Relaxed structures: P63/mmc Ti(10-10) on Fm-3m DyH2(111)

7 cells of Ti(10-10) on 8 of DyH2(111), with [1-211] along [2-31]; the film is strained by +0.8% and −3.5% in the plane and +1.6% along its normal. The learned potential PET-MAD placed the film on the substrate, for up to three pairs of terminations. DFT then relaxed up to 6 Å on each side of the interface, with the rest of the substrate held and the rest of the film rigid, and the same atoms of each slab alone.

The interface (Dy32H64Ti70), relaxed in r2SCAN+rVV10:
166
Lattice="-1.8273 9.4947 0 -9.1363 -3.1649 0 0 0 38.4" pbc="T T F"
H -9.142 -1.051 7.529
H -5.488 -1.051 7.529
H -7.315 2.114 7.529
H -3.661 2.114 7.529
H -9.142 5.279 7.529
H -5.488 5.279 7.529
H -1.833 5.279 7.529
H -3.661 8.443 7.529
Dy -7.316 -0.003 8.461
Dy -3.662 -0.003 8.461
Dy -0.007 -0.003 8.461
Dy -9.143 3.161 8.461
Dy -5.489 3.162 8.461
Dy -1.835 3.162 8.461
Dy -7.316 6.326 8.461
Dy -3.662 6.326 8.461
H -7.321 -2.113 9.141
H -9.148 1.052 9.141
H -5.493 1.052 9.141
H -1.839 1.052 9.141
H -7.321 4.217 9.141
H -3.666 4.217 9.141
H -5.493 7.382 9.141
H -1.839 7.382 9.141
H -7.317 -0.001 10.65
H -3.663 -0.001 10.65
H -0.008 -0.001 10.65
H -9.145 3.164 10.65
H -5.49 3.164 10.65
H -1.836 3.164 10.65
H -7.317 6.329 10.65
H -3.663 6.329 10.65
Dy -7.316 -2.113 11.429
Dy -9.143 1.052 11.429
Dy -5.489 1.052 11.429
Dy -1.834 1.052 11.429
Dy -7.316 4.216 11.429
Dy -3.661 4.216 11.429
Dy -5.488 7.381 11.429
Dy -1.834 7.381 11.429
H -9.144 -1.056 12.176
H -5.49 -1.056 12.176
H -7.317 2.109 12.176
H -3.662 2.109 12.176
H -9.144 5.274 12.176
H -5.49 5.274 12.176
H -1.835 5.274 12.176
H -3.662 8.439 12.176
H -1.836 1.073 13.649
H -3.664 4.215 13.645
H -1.829 7.388 13.648
H -7.303 -2.118 13.672
H -9.116 1.043 13.651
H -5.484 1.042 13.677
H -7.31 4.189 13.681
H -5.495 7.383 13.658
Dy -5.487 -1.066 14.436
Dy -9.122 -1.05 14.404
Dy -3.668 2.118 14.409
Dy -9.138 5.261 14.398
Dy -5.492 5.263 14.394
Dy -1.815 5.267 14.354
Dy -3.669 8.461 14.369
Dy -7.304 2.071 14.453
H -3.646 6.337 15.037
H -9.126 3.158 15.144
H -1.828 3.162 15.073
H -1.827 9.485 15.119
H -3.669 0.004 15.17
H -5.506 3.172 15.218
H -7.317 6.322 15.219
H -7.3 -0.024 15.251
H -9.134 -1.089 16.631
H -9.138 5.234 16.619
H -1.79 5.247 16.551
H -5.5 5.305 16.625
H -3.679 8.472 16.56
H -5.482 -1.001 16.719
H -7.266 2.089 16.735
H -3.704 2.123 16.687
Dy -1.848 3.161 17.243
Dy -3.579 6.365 17.223
Dy -3.585 0.038 17.424
Dy -9.177 3.109 17.41
Dy -1.851 9.43 17.358
Dy -5.425 3.304 17.501
Dy -7.263 6.395 17.529
Dy -7.37 -0.062 17.614
H -3.505 4.329 18.024
H -5.345 7.379 17.976
H -7.393 -2.243 18.099
H -7.412 4.257 18.064
H -1.828 7.343 18.105
H -9.336 0.859 18.522
H -5.512 1.034 18.49
H -1.658 1.137 18.488
Ti -0.694 2.484 19.848
Ti -3.046 4.711 19.844
Ti -4.872 7.168 19.809
Ti -7.916 -2.673 19.921
Ti -8.052 4.325 19.894
Ti -4.933 -0.212 20.056
Ti -6.4 2.028 20.051
Ti -1.89 7.323 20.101
Ti -1.758 0.04 20.344
Ti -9.307 1.943 20.423
Ti -3.581 2.178 20.684
Ti -5.534 4.572 20.772
Ti -7.329 6.809 20.913
Ti -7.422 -0.278 20.989
Ti -3.681 6.04 22.234
Ti -1.782 3.663 22.269
Ti -9.226 5.399 22.341
Ti -9.236 -1.792 22.373
Ti -3.674 -1.247 22.401
Ti -7.388 3.17 22.409
Ti -5.49 1 22.498
Ti -2.778 1.22 23.245
Ti -10.127 2.984 23.158
Ti -4.536 3.505 23.183
Ti -2.788 8.423 23.165
Ti -6.452 -1.556 23.286
Ti -8.278 0.728 23.321
Ti -6.421 5.692 23.307
Ti -4.605 -0.172 24.909
Ti -6.432 2.088 24.909
Ti -0.95 2.541 24.909
Ti -8.259 4.349 24.909
Ti -2.777 4.801 24.909
Ti -10.086 6.61 24.909
Ti -4.605 7.062 24.909
Ti -7.347 -0.389 25.835
Ti -1.865 0.063 25.835
Ti -9.174 1.871 25.835
Ti -3.692 2.324 25.835
Ti -5.52 4.584 25.835
Ti -7.347 6.845 25.835
Ti -1.865 7.297 25.835
Ti -9.169 -1.765 27.473
Ti -5.514 0.947 27.473
Ti -7.342 3.208 27.473
Ti -1.86 3.66 27.473
Ti -9.169 5.469 27.473
Ti -3.687 5.921 27.473
Ti -5.514 8.181 27.473
Ti -6.435 -1.532 28.387
Ti -8.262 0.729 28.387
Ti -2.78 1.181 28.387
Ti -10.089 2.989 28.387
Ti -4.607 3.441 28.387
Ti -6.435 5.702 28.387
Ti -2.78 8.415 28.387
Ti -4.596 -0.191 29.95
Ti -6.423 2.07 29.95
Ti -0.942 2.522 29.95
Ti -8.251 4.33 29.95
Ti -2.769 4.782 29.95
Ti -10.078 6.591 29.95
Ti -4.596 7.043 29.95
Ti -7.345 -0.411 30.831
Ti -1.863 0.041 30.831
Ti -9.172 1.85 30.831
Ti -3.69 2.302 30.831
Ti -5.518 4.562 30.831
Ti -7.345 6.823 30.831
Ti -1.863 7.275 30.831

The strained slab of P63/mmc Ti(10-10) alone (Ti70), relaxed in r2SCAN+rVV10:
70
Lattice="-1.8273 9.4947 0 -9.1363 -3.1649 0 0 0 24" pbc="T T F"
Ti -4.754 -0.139 6.477
Ti -6.271 2.076 6.479
Ti -0.993 2.576 6.489
Ti -8.393 4.41 6.48
Ti -2.809 4.822 6.487
Ti -9.94 6.631 6.483
Ti -4.502 7.051 6.489
Ti -7.375 -0.355 7.357
Ti -1.86 0.068 7.386
Ti -9.162 1.906 7.367
Ti -3.659 2.307 7.354
Ti -5.524 4.582 7.358
Ti -7.307 6.85 7.357
Ti -1.87 7.329 7.351
Ti -9.176 -1.743 8.97
Ti -5.51 0.976 8.992
Ti -7.338 3.236 8.976
Ti -1.843 3.694 8.972
Ti -9.16 5.499 8.989
Ti -3.691 5.949 8.979
Ti -5.502 8.218 8.975
Ti -6.425 -1.507 9.872
Ti -8.259 0.753 9.904
Ti -2.758 1.206 9.906
Ti -10.074 3.016 9.888
Ti -4.599 3.464 9.88
Ti -6.42 5.726 9.903
Ti -2.78 8.439 9.902
Ti -4.594 -0.155 11.534
Ti -6.421 2.105 11.534
Ti -0.94 2.558 11.534
Ti -8.249 4.366 11.534
Ti -2.767 4.818 11.534
Ti -10.076 6.627 11.534
Ti -4.594 7.079 11.534
Ti -7.337 -0.372 12.46
Ti -1.855 0.08 12.46
Ti -9.164 1.888 12.46
Ti -3.682 2.341 12.46
Ti -5.509 4.601 12.46
Ti -7.337 6.862 12.46
Ti -1.855 7.314 12.46
Ti -9.158 -1.748 14.098
Ti -5.504 0.965 14.098
Ti -7.331 3.225 14.098
Ti -1.849 3.677 14.098
Ti -9.158 5.486 14.098
Ti -3.677 5.938 14.098
Ti -5.504 8.198 14.098
Ti -6.424 -1.515 15.012
Ti -8.252 0.746 15.012
Ti -2.77 1.198 15.012
Ti -10.079 3.006 15.012
Ti -4.597 3.458 15.012
Ti -6.424 5.719 15.012
Ti -2.77 8.432 15.012
Ti -4.586 -0.174 16.576
Ti -6.413 2.087 16.576
Ti -0.931 2.539 16.576
Ti -8.24 4.348 16.576
Ti -2.758 4.8 16.576
Ti -10.067 6.608 16.576
Ti -4.586 7.06 16.576
Ti -7.334 -0.394 17.456
Ti -1.853 0.058 17.456
Ti -9.162 1.867 17.456
Ti -3.68 2.319 17.456
Ti -5.507 4.579 17.456
Ti -7.334 6.84 17.456
Ti -1.853 7.292 17.456
